Relaxed structures: P42/n Hf3Ge(100) on Pm-3m TbMg(110)

1 cell of Hf3Ge(100) on 3 of TbMg(110), with [001] along [1-10]; the film is strained by +4.4% and −0.7% in the plane and −1.4% along its normal. The learned potential PET-MAD placed the film on the substrate, for up to three pairs of terminations. DFT then relaxed up to 6 Å on each side of the interface, with the rest of the substrate held and the rest of the film rigid, and the same atoms of each slab alone.

The interface (12 Ge, 36 Hf, 15 Mg and 15 Tb atoms), relaxed in r2SCAN+rVV10:
78
Lattice="0 5.3577 0 -11.3655 0 0 0 0 40.96" pbc="T T F"
Mg -9.473 2.669 6.511
Mg -5.684 2.669 6.511
Mg -1.896 2.669 6.511
Tb -7.578 5.347 6.668
Tb -3.789 5.347 6.668
Tb -0.001 5.347 6.668
Tb -7.582 2.677 9.184
Tb -3.793 2.677 9.184
Tb -0.005 2.677 9.184
Mg -9.472 0 9.27
Mg -5.683 0 9.27
Mg -1.895 0 9.27
Tb -7.577 0 11.904
Tb -3.789 0 11.904
Tb 0 0 11.904
Mg -9.471 2.679 11.904
Mg -5.683 2.679 11.904
Mg -1.894 2.679 11.904
Mg -9.592 0.013 14.416
Tb -3.684 2.655 14.515
Mg -5.614 0.025 14.586
Tb -7.639 2.693 14.59
Mg -1.863 0.003 14.697
Tb -11.289 2.679 14.746
Tb -7.855 0.06 16.916
Mg -5.527 2.327 16.944
Tb -11.258 5.323 17.431
Tb -3.98 5.002 17.505
Mg -1.861 2.459 17.563
Mg -9.555 2.695 17.86
Ge -6.244 0.795 19.19
Hf -6.889 3.455 19.221
Hf -1.94 5.045 19.81
Hf -3.862 2.106 19.909
Hf -8.891 0.429 20.062
Hf -0.249 2.012 20.467
Ge -9.024 3.115 20.854
Hf -4.798 4.698 20.997
Hf -6.52 1.867 21.803
Ge -2.321 3.423 21.881
Hf -11.035 4.639 22.009
Hf -2.471 0.746 22.528
Hf -7.557 4.495 22.894
Hf -9.734 1.785 23.16
Ge -5.117 0.361 23.632
Hf -4.4 3.076 23.753
Hf -1.227 3.091 24.363
Ge -0.501 0.38 24.494
Hf -7.278 1.772 24.924
Hf -9.456 4.479 25.188
Hf -3.106 0.69 25.562
Hf -6.006 4.571 26.037
Ge -3.267 3.404 26.263
Hf -10.536 1.896 26.375
Hf -0.764 4.61 27.115
Ge -8.03 3.098 27.225
Hf -5.291 1.934 27.451
Hf -8.197 0.453 27.921
Hf -1.841 2.018 28.294
Hf -4.021 4.729 28.568
Ge -10.799 0.767 28.998
Hf -10.068 3.413 29.123
Hf -6.887 3.436 29.706
Ge -6.148 0.792 29.843
Hf -1.611 4.724 30.383
Hf -3.73 1.997 30.598
Hf -8.74 0.445 30.946
Hf -0.225 1.859 31.522
Ge -8.912 3.113 31.59
Hf -4.838 4.608 31.737
Hf -6.459 1.913 32.498
Ge -2.255 3.349 32.824
Hf -10.992 4.535 32.771
Hf -2.509 0.645 33.217
Hf -7.413 4.552 33.505
Hf -9.414 1.587 33.702
Ge -5.027 0.497 34.432
Hf -4.494 3.232 34.377

The strained slab of P42/n Hf3Ge(100) alone (12 Ge and 36 Hf atoms), relaxed in r2SCAN+rVV10:
48
Lattice="0 5.3577 0 -11.3655 0 0 0 0 28.8" pbc="T T F"
Ge -6.233 0.635 6.678
Hf -6.84 3.269 6.783
Hf -1.909 4.891 7.456
Hf -3.811 1.93 7.575
Hf -8.666 0.478 8.092
Ge -9.048 3.152 8.333
Hf -0.299 1.943 8.352
Hf -4.859 4.565 8.65
Hf -6.324 1.885 9.354
Ge -2.387 3.374 9.565
Hf -11.076 4.62 9.649
Hf -2.544 0.683 10.19
Hf -7.476 4.346 10.606
Hf -9.809 1.859 10.816
Ge -5.13 0.335 11.286
Hf -4.436 3.049 11.438
Hf -1.245 3.074 12.017
Ge -0.518 0.363 12.148
Hf -7.295 1.755 12.578
Hf -9.474 4.462 12.842
Hf -3.124 0.673 13.216
Hf -6.024 4.554 13.69
Ge -3.284 3.387 13.916
Hf -10.553 1.879 14.028
Hf -0.781 4.593 14.768
Ge -8.047 3.081 14.879
Hf -5.309 1.917 15.104
Hf -8.215 0.436 15.575
Hf -1.859 2.001 15.947
Hf -4.039 4.712 16.221
Ge -10.817 0.75 16.651
Hf -10.085 3.397 16.777
Hf -6.905 3.419 17.36
Ge -6.165 0.775 17.496
Hf -1.628 4.707 18.036
Hf -3.747 1.98 18.252
Hf -8.757 0.428 18.6
Hf -0.242 1.842 19.175
Ge -8.929 3.096 19.244
Hf -4.855 4.591 19.39
Hf -6.476 1.896 20.151
Hf -11.009 4.519 20.424
Ge -2.273 3.332 20.477
Hf -2.526 0.628 20.871
Hf -7.43 4.535 21.159
Hf -9.431 1.57 21.356
Hf -4.511 3.215 22.031
Ge -5.044 0.48 22.086

The interface (12 Ge, 36 Hf, 15 Mg and 15 Tb atoms), relaxed in r2SCAN+rVV10:
78
Lattice="0 5.3577 0 -11.3655 0 0 0 0 40.96" pbc="T T F"
Mg -9.473 2.669 6.524
Mg -5.684 2.669 6.524
Mg -1.896 2.669 6.524
Tb -7.578 5.347 6.681
Tb -3.789 5.347 6.681
Tb -0.001 5.347 6.681
Tb -7.582 2.677 9.197
Tb -3.793 2.677 9.197
Tb -0.005 2.677 9.197
Mg -9.472 0 9.284
Mg -5.683 0 9.284
Mg -1.895 0 9.284
Tb -7.577 0 11.917
Tb -3.789 0 11.917
Tb 0 0 11.917
Mg -9.471 2.679 11.917
Mg -5.683 2.679 11.917
Mg -1.894 2.679 11.917
Mg -9.588 5.324 14.424
Tb -7.591 2.674 14.478
Tb -3.693 2.665 14.502
Mg -5.629 0.016 14.6
Mg -1.807 0 14.894
Tb -11.182 2.639 14.892
Tb -7.894 0.034 16.949
Mg -5.669 2.785 16.937
Mg -1.994 2.629 17.246
Tb -4.13 0.185 17.55
Tb -0.117 5.243 18.056
Mg -9.104 2.691 18.337
Ge -6.661 1.297 19.138
Hf -6.303 3.995 19.491
Ge -2.252 1.073 19.756
Hf -2.974 3.732 19.85
Hf -9.104 5.299 20.359
Hf -11.182 2.372 20.579
Hf -4.699 0.899 21.025
Hf -7.608 2.31 21.575
Hf -0.795 5.018 21.654
Ge -4.906 3.541 21.768
Hf -2.355 2.262 22.467
Ge -9.721 3.8 22.596
Hf -6.993 4.99 22.838
Hf -9.878 1.087 23.269
Hf -3.423 4.796 23.744
Hf -5.723 2.207 24.015
Ge -1.079 0.767 24.373
Hf -0.377 3.485 24.509
Hf -8.586 3.478 25.119
Ge -7.86 0.768 25.25
Hf -3.272 2.159 25.68
Hf -5.45 4.866 25.945
Hf -10.465 1.077 26.319
Hf -2 4.959 26.793
Ge -10.626 3.791 27.019
Hf -6.53 2.283 27.131
Hf -8.123 4.997 27.871
Ge -4.024 3.485 27.981
Hf -1.285 2.322 28.207
Hf -4.191 0.841 28.678
Hf -9.201 2.405 29.05
Hf -0.015 5.117 29.324
Ge -6.803 1.157 29.752
Hf -6.079 3.796 29.85
Hf -2.869 3.791 30.502
Ge -2.146 1.137 30.625
Hf -8.963 5.178 31.107
Hf -11.106 2.38 31.332
Hf -4.765 0.83 31.683
Hf -7.621 2.287 32.267
Ge -4.937 3.489 32.309
Hf -0.839 4.962 32.593
Hf -2.453 2.232 33.27
Ge -9.685 3.842 33.514
Hf -7.007 4.958 33.529
Hf -9.904 1.139 33.884
Hf -3.611 4.909 34.23
Hf -5.349 1.974 34.447

The strained slab of P42/n Hf3Ge(100) alone (12 Ge and 36 Hf atoms), relaxed in r2SCAN+rVV10:
48
Lattice="0 5.3577 0 -11.3655 0 0 0 0 28.8" pbc="T T F"
Ge -6.829 1 6.778
Hf -6.18 3.739 6.953
Ge -2.122 1.099 7.365
Hf -2.898 3.715 7.43
Hf -8.988 5.139 8.061
Hf -11.135 2.305 8.266
Hf -4.659 0.904 8.42
Hf -7.612 2.332 9.13
Ge -4.888 3.518 9.283
Hf -0.814 4.95 9.316
Hf -2.345 2.253 10.069
Ge -9.693 3.758 10.243
Hf -6.911 4.976 10.421
Hf -9.851 1.048 10.871
Hf -3.451 4.806 11.286
Hf -5.683 2.198 11.592
Ge -1.067 0.727 11.977
Hf -0.339 3.446 12.11
Hf -8.549 3.438 12.72
Ge -7.822 0.728 12.851
Hf -3.234 2.119 13.281
Hf -5.412 4.827 13.546
Hf -10.427 1.038 13.92
Hf -1.962 4.919 14.394
Ge -10.588 3.751 14.62
Hf -6.492 2.244 14.732
Hf -8.085 4.957 15.472
Ge -3.986 3.445 15.582
Hf -1.247 2.282 15.808
Hf -4.153 0.801 16.278
Hf -9.163 2.365 16.651
Hf -11.342 5.077 16.925
Ge -6.765 1.117 17.353
Hf -6.041 3.757 17.451
Hf -2.831 3.751 18.102
Ge -2.108 1.098 18.226
Hf -8.925 5.138 18.708
Hf -11.068 2.34 18.933
Hf -4.727 0.79 19.284
Hf -7.583 2.248 19.868
Ge -4.899 3.449 19.91
Hf -0.801 4.922 20.194
Hf -2.415 2.192 20.871
Ge -9.647 3.802 21.115
Hf -6.969 4.919 21.13
Hf -9.866 1.1 21.485
Hf -3.573 4.869 21.831
Hf -5.311 1.934 22.048

The interface (12 Ge, 36 Hf, 15 Mg and 15 Tb atoms), relaxed in r2SCAN+rVV10:
78
Lattice="0 5.3577 0 -11.3655 0 0 0 0 40.96" pbc="T T F"
Mg -9.473 2.669 6.566
Mg -5.684 2.669 6.566
Mg -1.896 2.669 6.566
Tb -7.578 5.347 6.724
Tb -3.789 5.347 6.724
Tb -0.001 5.347 6.724
Tb -7.582 2.677 9.239
Tb -3.793 2.677 9.239
Tb -0.005 2.677 9.239
Mg -9.472 0 9.326
Mg -5.683 0 9.326
Mg -1.895 0 9.326
Tb -7.577 0 11.96
Tb -3.789 0 11.96
Tb 0 0 11.96
Mg -9.471 2.679 11.96
Mg -5.683 2.679 11.96
Mg -1.894 2.679 11.96
Tb -3.695 2.693 14.539
Mg -9.657 0.044 14.598
Tb -11.348 2.712 14.584
Tb -7.673 2.708 14.649
Mg -5.527 0.009 14.783
Mg -1.804 0.016 14.781
Tb -7.807 0.015 17.048
Mg -5.528 2.879 17.143
Mg -1.772 2.707 17.217
Mg -9.745 2.567 17.406
Tb -3.38 0.08 17.643
Tb -11.204 5.243 17.771
Hf -5.901 0.637 19.206
Hf -7.614 3.022 19.33
Hf -1.44 1.577 19.948
Hf -4.267 2.965 19.962
Ge -1.669 4.253 19.984
Hf -8.824 0.355 20.211
Hf -10.332 3.025 20.727
Ge -6.361 4.461 21.303
Hf -3.718 0.305 21.351
Hf -6.506 1.772 21.899
Hf -0.046 0.033 22.233
Hf -2.454 3.021 22.499
Ge -9.151 1.491 22.854
Hf -8.494 4.175 23.027
Hf -5.216 4.203 23.714
Ge -4.507 1.491 23.807
Hf -11.309 2.877 24.169
Hf -2.116 0.233 24.465
Hf -7.132 1.802 24.839
Hf -10.032 0.325 25.314
Ge -7.293 4.515 25.54
Hf -3.196 3.007 25.651
Hf -4.789 0.364 26.392
Ge -0.69 4.209 26.502
Hf -9.317 3.046 26.727
Hf -0.857 1.565 27.198
Hf -5.867 3.129 27.57
Hf -8.047 0.483 27.845
Ge -3.459 1.879 28.274
Hf -2.728 4.525 28.4
Hf -10.939 4.516 29.012
Ge -10.204 1.872 29.137
Hf -5.625 0.457 29.549
Hf -7.798 3.096 29.835
Hf -1.42 1.565 30.235
Hf -4.316 2.99 30.746
Ge -1.581 4.221 30.878
Hf -8.9 0.328 31.033
Hf -10.492 3.008 31.803
Ge -6.376 4.434 31.843
Hf -3.629 0.278 32.05
Hf -6.553 1.702 32.713
Hf -0.105 0.305 32.785
Hf -2.267 2.815 33.054
Ge -9.125 1.521 33.68
Hf -8.351 4.251 33.694
Hf -5.134 4.253 34.203
Ge -4.371 1.633 34.357

The strained slab of P42/n Hf3Ge(100) alone (12 Ge and 36 Hf atoms), relaxed in r2SCAN+rVV10:
48
Lattice="0 5.3577 0 -11.3655 0 0 0 0 28.8" pbc="T T F"
Hf -5.857 0.695 6.783
Hf -7.68 3.087 6.993
Hf -1.376 1.567 7.458
Hf -4.226 3.059 7.699
Ge -1.565 4.204 7.73
Hf -8.819 0.422 7.89
Hf -10.363 3.04 8.595
Ge -6.332 4.533 8.907
Hf -3.639 0.36 8.987
Hf -6.486 1.83 9.528
Hf -0.074 0.178 9.915
Hf -2.396 2.926 10.169
Ge -9.089 1.516 10.563
Hf -8.413 4.228 10.711
Hf -5.198 4.219 11.356
Ge -4.485 1.498 11.477
Hf -11.262 2.9 11.876
Hf -2.079 0.251 12.153
Hf -7.095 1.82 12.527
Hf -9.995 0.344 13.001
Ge -7.256 4.534 13.227
Hf -3.159 3.026 13.339
Hf -4.752 0.382 14.079
Ge -0.653 4.228 14.189
Hf -9.28 3.064 14.415
Hf -0.82 1.583 14.885
Hf -5.83 3.148 15.258
Hf -8.01 0.502 15.532
Ge -3.422 1.897 15.962
Hf -2.691 4.543 16.087
Hf -10.902 4.534 16.7
Ge -10.167 1.891 16.824
Hf -5.588 0.475 17.236
Hf -7.761 3.114 17.522
Hf -1.383 1.583 17.923
Hf -4.279 3.008 18.433
Ge -1.544 4.239 18.565
Hf -8.863 0.347 18.72
Hf -10.455 3.027 19.491
Ge -6.339 4.452 19.53
Hf -3.592 0.297 19.737
Hf -6.516 1.72 20.4
Hf -0.068 0.323 20.473
Hf -2.229 2.834 20.741
Ge -9.088 1.54 21.367
Hf -8.314 4.27 21.382
Hf -5.097 4.271 21.89
Ge -4.334 1.651 22.044
